Relaxed surfaces of OsSi2 (C2/m)

Miller indices refer to the conventional cell with roughly a = 8.8 Å, b = 3.0 Å, c = 7.4 Å, beta = 118.5°. A slab's termination, or an adsorbate's site, needn't be the most stable one. Unless it was free, the lattice is the bulk crystal's, which may come from another functional.

A (20-1) slab (8 Os and 16 Si atoms), relaxed in r2SCAN:
24
Lattice="2.997 0 0 1.4985 6.5878 0 0 0 29.9613" pbc="T T F"
Si 2.998 0.844 7.144
Si 1.5 3.764 7.487
Os 2.998 5.599 8.166
Os 1.5 1.775 9.059
Si 2.998 3.601 9.585
Si 1.499 6.487 9.878
Si 1.499 1.424 11.486
Si 2.998 4.287 11.772
Os 1.499 6.118 12.374
Os 2.997 2.296 13.297
Si 1.499 4.132 13.881
Si 1.499 0.392 14.18
Si 2.997 1.906 15.781
Si 1.498 4.754 16.081
Os 1.498 0.002 16.665
Os 1.498 2.768 17.587
Si 2.997 4.599 18.19
Si 2.996 0.875 18.475
Si 1.498 2.4 20.083
Si 2.996 5.286 20.377
Os 2.996 0.523 20.903
Os 2.996 3.287 21.795
Si 1.497 5.122 22.474
Si 1.497 1.454 22.817

A (111) slab (10 Os and 20 Si atoms), relaxed in r2SCAN:
30
Lattice="4.5742 0 0 -2.1348 7.6845 0 0 0 24.857" pbc="T T F"
Si -1.472 5.937 7.054
Os 4.205 0.432 7.369
Si 1.925 1.386 7.527
Si -0.268 2.913 7.627
Si 0.794 6.007 7.817
Os 2.061 3.926 7.991
Si 2.23 7.474 9.569
Os 3.173 1.921 9.707
Si 0.904 2.887 9.97
Si 3.312 4.468 9.979
Os 1.017 5.444 10.347
Si -0.188 7.548 10.422
Si 3.424 1.308 12.001
Os 2.205 3.431 12.075
Si -0.065 4.41 12.405
Si 2.341 5.954 12.452
Os 0.071 6.933 12.782
Si 0.986 1.371 12.856
Si 2.464 2.816 14.435
Os 1.258 4.92 14.51
Si -1.037 5.896 14.878
Si 1.371 7.477 14.887
Os 1.237 0.759 15.15
Si 0.046 2.89 15.288
Os 0.215 6.438 16.866
Si 1.482 4.357 17.04
Si -2.031 7.451 17.23
Si 2.485 1.293 17.33
Os 0.205 2.247 17.488
Si -0.827 4.427 17.803

A (110) slab (10 Os and 20 Si atoms), relaxed in r2SCAN:
30
Lattice="4.5742 0 0 -1.1529 6.657 0 0 0 27.721" pbc="T T F"
Si 0.776 1.06 7.39
Si -0.428 3.938 7.812
Os 3.092 1.767 7.955
Si 1.839 3.72 8.51
Os 3.118 5.88 8.746
Si 0.842 6.601 9.259
Si -0.248 1.515 9.999
Si 3.258 4.465 10.639
Os 2.031 2.297 10.652
Si 0.821 4.214 11.462
Os 2.036 6.421 11.505
Si 0.92 0.547 12.132
Si 3.329 1.99 12.763
Os 1.057 2.775 13.436
Si 2.272 4.98 13.45
Os 2.2 0.253 14.285
Si -0.168 4.704 14.271
Si -0.072 1.038 14.958
Si 2.338 2.48 15.589
Os 0.068 3.264 16.215
Si 1.283 5.47 16.259
Os 1.227 0.731 17.069
Si 3.42 5.22 17.082
Si 3.505 1.513 17.722
Si 1.262 3.084 18.462
Os 3.561 3.804 18.975
Si 0.265 5.965 19.211
Os 0.166 1.26 19.766
Si 2.532 5.747 19.909
Si 2.481 1.967 20.331

A (001) slab (4 Os and 8 Si atoms), relaxed in r2SCAN:
12
Lattice="2.997 0 0 -1.4985 4.3218 0 0 0 26.1582" pbc="T T F"
Si 0 2.134 7.427
Os 1.499 0.254 7.917
Si 1.499 3.717 9.564
Si 1.499 1.452 10.01
Os 0 0.63 11.766
Si 0 3.049 12.421
Si 1.499 1.273 13.738
Os 1.499 3.692 14.392
Si 0 2.87 16.148
Si 0 0.605 16.594
Os 0 4.067 18.241
Si 1.499 2.188 18.731

A (10-1) slab (10 Os and 20 Si atoms), relaxed in r2SCAN:
30
Lattice="2.997 0 0 0 8.2543 0 0 0 30.9376" pbc="T T F"
Si 0 2.266 7.322
Si 0 5.74 7.88
Os 1.499 3.986 8.45
Os 1.499 1.225 9.073
Si 0 7.588 9.281
Si 0 2.875 10.093
Si 1.499 5.026 10.616
Si 1.499 0.268 11.266
Os 0 6.677 11.724
Os 0 3.846 12.38
Si 1.499 1.972 12.811
Si 1.499 5.512 13.467
Si 0 7.635 14.044
Si 0 2.927 14.69
Os 1.499 1.052 15.148
Os 1.499 6.472 15.79
Si 0 4.597 16.247
Si 0 8.143 16.893
Si 1.499 2.011 17.471
Si 1.499 5.552 18.127
Os 0 3.678 18.558
Os 0 0.847 19.214
Si 1.499 7.255 19.672
Si 1.499 2.498 20.322
Si 0 4.648 20.844
Si 0 8.19 21.657
Os 1.499 6.299 21.865
Os 1.499 3.538 22.488
Si 0 1.783 23.057
Si 0 5.258 23.616

A (100) slab (8 Os and 16 Si atoms), relaxed in r2SCAN:
24
Lattice="2.997 0 0 0 7.4847 0 0 0 27.9057" pbc="T T F"
Si 0 4.33 7.308
Si 1.499 1.13 7.487
Os 1.499 6.16 7.666
Os 0 2.423 8.965
Si 0 7.366 9.093
Si 1.499 4.495 9.403
Si 1.499 2.09 10.932
Si 0 6.664 11.255
Os 0 4.162 11.351
Os 1.499 0.348 12.781
Si 1.499 5.337 12.878
Si 0 2.403 13.139
Si 0 0.021 14.767
Si 1.499 4.571 15.027
Os 1.499 2.077 15.124
Os 0 5.747 16.554
Si 0 3.244 16.651
Si 1.499 0.334 16.973
Si 1.499 5.414 18.503
Si 0 2.542 18.812
Os 0 0.001 18.941
Os 1.499 3.749 20.24
Si 1.499 1.294 20.418
Si 0 5.578 20.598

A (11-1) slab (10 Os and 20 Si atoms), relaxed in r2SCAN:
30
Lattice="4.5742 0 0 -0.1711 6.7539 0 0 0 27.4864" pbc="T T F"
Si 4.314 3.514 7.146
Si 1.722 0.846 7.621
Os 0.467 5.481 8.222
Os 4.035 1.459 8.346
Si 2.796 5.856 8.915
Si 0.734 3.383 9.325
Si 2.86 2.799 9.902
Si 0.75 0.24 10.169
Os 4.026 4.765 10.901
Os 3.046 0.657 11.128
Si 1.744 5.209 11.77
Si 4.241 2.645 12.052
Si 1.808 2.057 12.668
Si 4.155 6.264 12.932
Os 3.013 4.05 13.621
Os 1.866 6.698 13.865
Si 0.724 4.485 14.554
Si 3.242 1.938 14.819
Si 0.809 1.35 15.434
Si 3.135 5.539 15.716
Os 2.004 3.338 16.359
Os 0.853 5.983 16.586
Si 4.3 3.754 17.317
Si 2.19 1.196 17.585
Si 4.316 0.611 18.161
Si 2.083 4.893 18.571
Os 1.015 2.536 19.14
Os 4.412 5.267 19.265
Si 3.328 3.149 19.866
Si 0.736 0.48 20.34
